Relaxed structures: I4/mmm K2HgO2(001) on R-3m Sr3P2O8(0001)

5 cells of K2HgO2(001) on 3 of Sr3P2O8(0001), with [1-10] along [1-210]; the film is strained by +2.2% and −1.7% in the plane and +0.1% along its normal. The learned potential PET-MAD placed the film on the substrate, for up to three pairs of terminations. DFT then relaxed up to 6 Å on each side of the interface, with the rest of the substrate held and the rest of the film rigid, and the same atoms of each slab alone.

The interface (15 Hg, 30 K, 102 O, 18 P and 27 Sr atoms), relaxed in r2SCAN+rVV10:
192
Lattice="5.3633 0 0 -2.6816 13.9342 0 0 0 51.84" pbc="T T F"
Sr 0.001 -0.001 6.611
Sr 2.683 4.644 6.611
Sr 0.001 9.288 6.611
O 2.671 0.104 6.973
O 1.434 2.282 6.982
O 3.938 2.265 6.985
O -0.011 4.748 6.973
O -1.247 6.926 6.982
O 1.256 6.91 6.985
O 2.671 9.393 6.973
O -1.426 11.555 6.985
O 1.434 11.571 6.982
P 2.681 1.547 7.517
P -0.001 6.192 7.517
P 2.681 10.836 7.517
Sr 0.002 3.102 8.923
O 2.68 4.639 8.918
Sr 2.684 7.747 8.923
O -0.002 9.284 8.918
Sr 0.002 12.392 8.923
O 2.68 13.928 8.918
O 2.679 1.536 9.059
O -0.003 6.18 9.059
O 2.679 10.825 9.059
P 5.363 -0.001 10.451
P 2.681 4.644 10.451
P -0.001 9.289 10.451
O 0.002 1.458 10.958
O 1.417 3.918 10.962
O 3.942 3.913 10.962
O 2.683 6.102 10.958
O -1.264 8.563 10.962
O 1.26 8.558 10.962
O 0.002 10.747 10.958
O -1.422 13.203 10.962
O 1.417 13.208 10.962
Sr 2.682 1.548 11.485
Sr 0 6.193 11.485
Sr 2.682 10.838 11.485
Sr 0 3.096 13.037
Sr 2.682 7.741 13.037
Sr 0 12.386 13.037
O 1.258 0.726 13.577
O 4.105 0.726 13.577
O 2.682 3.192 13.577
O 1.424 5.371 13.577
O 3.94 5.371 13.577
O 0 7.837 13.577
O -1.258 10.016 13.577
O 1.258 10.016 13.577
O 2.682 12.482 13.577
P 0 0 14.103
P 2.682 4.645 14.103
P 0 9.289 14.103
O 0 3.096 15.471
O 2.682 7.741 15.471
O 0 12.386 15.471
O 0 0 15.632
Sr 2.682 1.548 15.551
O 2.682 4.645 15.632
Sr 0 6.193 15.551
O 0 9.289 15.632
Sr 2.682 10.838 15.551
P 0 3.096 17
P 2.682 7.741 17
P 0 12.386 17
O 1.258 2.37 17.526
O 4.105 2.37 17.526
O 0 4.549 17.526
O 1.424 7.015 17.526
O 3.939 7.015 17.526
O 2.682 9.194 17.526
O -1.258 11.66 17.526
O 1.258 11.66 17.526
O 0 13.838 17.526
Sr 0 0 18.065
Sr 2.682 4.645 18.065
Sr 0 9.289 18.065
Sr 2.682 1.548 19.618
Sr 0 6.193 19.618
Sr 2.682 10.838 19.618
O 1.284 3.822 20.084
O 4.124 3.828 20.1
O -1.255 13.114 20.13
O 0.018 1.633 20.17
O 2.674 6.295 20.192
O -1.456 8.493 20.17
O 1.391 8.472 20.198
O -0.013 10.928 20.235
O 1.266 13.101 20.17
P 0.024 3.108 20.623
P 2.659 7.753 20.715
P -0.006 12.4 20.704
O 2.734 1.666 22.001
O 0.021 6.323 22.028
O 0.044 3.198 22.149
Sr 2.714 4.582 22.11
O 2.632 10.947 22.115
O 2.689 7.768 22.25
Sr -0.108 9.244 22.223
O -0.048 12.494 22.236
Sr -2.631 13.813 22.157
P 2.768 1.585 23.526
P 0.012 6.174 23.545
P 2.564 10.843 23.644
O 4.028 0.864 24.033
O 4.146 5.4 24.037
O 1.512 0.849 24.052
O 2.748 3.005 24.125
O 1.269 5.423 24.053
O 1.189 10.334 24.142
O 0.022 7.561 24.239
O -1.703 9.907 24.18
O 2.75 12.257 24.28
Sr 0.126 3.104 24.468
Sr 2.677 7.489 24.697
Sr -0.023 12.568 24.698
K -0.571 9.06 26.311
K 0.552 0.301 26.416
K 3.18 3.082 26.684
K 0.728 5.792 26.686
K 1.95 11.115 26.676
O 3.353 0.283 26.943
O 0.505 3.041 26.923
O 1.906 8.525 26.945
O 3.453 5.814 26.989
O -0.824 11.538 26.977
Hg 3.575 0.215 28.889
Hg 0.796 3.003 28.88
Hg 3.623 5.853 28.939
Hg 1.539 8.511 28.883
Hg -1.14 11.483 28.921
O 1.131 3 30.812
O 1.16 8.565 30.815
O -1.517 11.382 30.849
O 3.821 0.21 30.855
O 3.825 5.814 30.904
K 1.149 0.225 31.255
K 3.83 3.012 31.255
K 1.149 5.799 31.255
K -1.533 8.586 31.255
K 1.149 11.373 31.255
K 3.83 0.225 33.496
K 1.148 3.012 33.496
K 3.83 5.799 33.496
K 1.148 8.586 33.496
K -1.533 11.373 33.496
O 1.149 0.224 33.891
O 3.831 3.011 33.891
O 1.149 5.798 33.891
O -1.533 8.585 33.891
O 1.149 11.372 33.891
Hg 1.147 0.224 35.878
Hg 3.829 3.011 35.878
Hg 1.147 5.798 35.878
Hg -1.534 8.585 35.878
Hg 1.147 11.371 35.878
O 1.149 0.225 37.865
O 3.83 3.012 37.865
O 1.149 5.798 37.865
O -1.533 8.585 37.865
O 1.149 11.372 37.865
K 3.83 0.225 38.258
K 1.149 3.012 38.258
K 3.83 5.799 38.258
K 1.149 8.586 38.258
K -1.533 11.373 38.258
K 1.148 0.225 40.499
K 3.83 3.012 40.499
K 1.148 5.799 40.499
K -1.533 8.586 40.499
K 1.148 11.373 40.499
O 3.826 0.222 40.883
O 1.145 3.009 40.883
O 3.826 5.795 40.883
O 1.145 8.582 40.883
O -1.537 11.369 40.883
Hg 3.833 0.226 42.855
Hg 1.152 3.013 42.855
Hg 3.833 5.8 42.855
Hg 1.152 8.587 42.855
Hg -1.53 11.374 42.855
O 3.838 0.228 44.829
O 1.156 3.015 44.829
O 3.838 5.801 44.829
O 1.156 8.588 44.829
O -1.526 11.375 44.829
K 1.155 0.229 45.251
K 3.837 3.016 45.251
K 1.155 5.803 45.251
K -1.527 8.59 45.251
K 1.155 11.377 45.251

The strained slab of I4/mmm K2HgO2(001) alone (15 Hg, 30 K and 30 O atoms), relaxed in r2SCAN+rVV10:
75
Lattice="5.3633 0 0 -2.6816 13.9342 0 0 0 32" pbc="T T F"
K 1.148 0.234 6.654
K 3.829 3.022 6.655
K 1.147 5.808 6.655
K -1.535 8.595 6.654
K 1.148 11.381 6.655
O 3.83 0.235 7.045
O 1.148 3.022 7.046
O 3.829 5.809 7.045
O 1.147 8.595 7.045
O -1.534 11.382 7.045
Hg 3.825 0.229 9.015
Hg 1.143 3.016 9.015
Hg 3.824 5.803 9.015
Hg 1.143 8.589 9.015
Hg -1.539 11.376 9.015
O 3.819 0.222 10.983
O 1.138 3.009 10.983
O 3.819 5.796 10.983
O 1.138 8.583 10.983
O -1.544 11.369 10.983
K 1.138 0.224 11.378
K 3.82 3.01 11.378
K 1.138 5.797 11.378
K -1.543 8.584 11.378
K 1.138 11.371 11.378
K 3.82 0.223 13.619
K 1.138 3.01 13.619
K 3.82 5.797 13.619
K 1.138 8.584 13.619
K -1.544 11.371 13.619
O 1.139 0.223 14.014
O 3.82 3.009 14.014
O 1.139 5.796 14.014
O -1.543 8.583 14.014
O 1.139 11.37 14.014
Hg 1.137 0.222 16.001
Hg 3.819 3.009 16.001
Hg 1.137 5.796 16.001
Hg -1.544 8.583 16.001
Hg 1.137 11.37 16.001
O 1.138 0.223 17.988
O 3.82 3.01 17.988
O 1.138 5.797 17.988
O -1.544 8.584 17.988
O 1.138 11.37 17.988
K 3.82 0.224 18.381
K 1.138 3.01 18.381
K 3.82 5.797 18.381
K 1.138 8.584 18.381
K -1.543 11.371 18.381
K 1.138 0.223 20.622
K 3.82 3.01 20.622
K 1.138 5.797 20.622
K -1.544 8.584 20.622
K 1.138 11.371 20.622
O 3.816 0.22 21.006
O 1.134 3.007 21.006
O 3.816 5.794 21.006
O 1.134 8.58 21.006
O -1.547 11.367 21.006
Hg 3.823 0.225 22.977
Hg 1.141 3.011 22.977
Hg 3.823 5.798 22.977
Hg 1.141 8.585 22.977
Hg -1.54 11.372 22.977
O 3.827 0.226 24.952
O 1.146 3.013 24.952
O 3.827 5.8 24.952
O 1.146 8.586 24.952
O -1.536 11.373 24.952
K 1.145 0.227 25.374
K 3.826 3.014 25.374
K 1.145 5.801 25.374
K -1.537 8.588 25.374
K 1.145 11.375 25.374
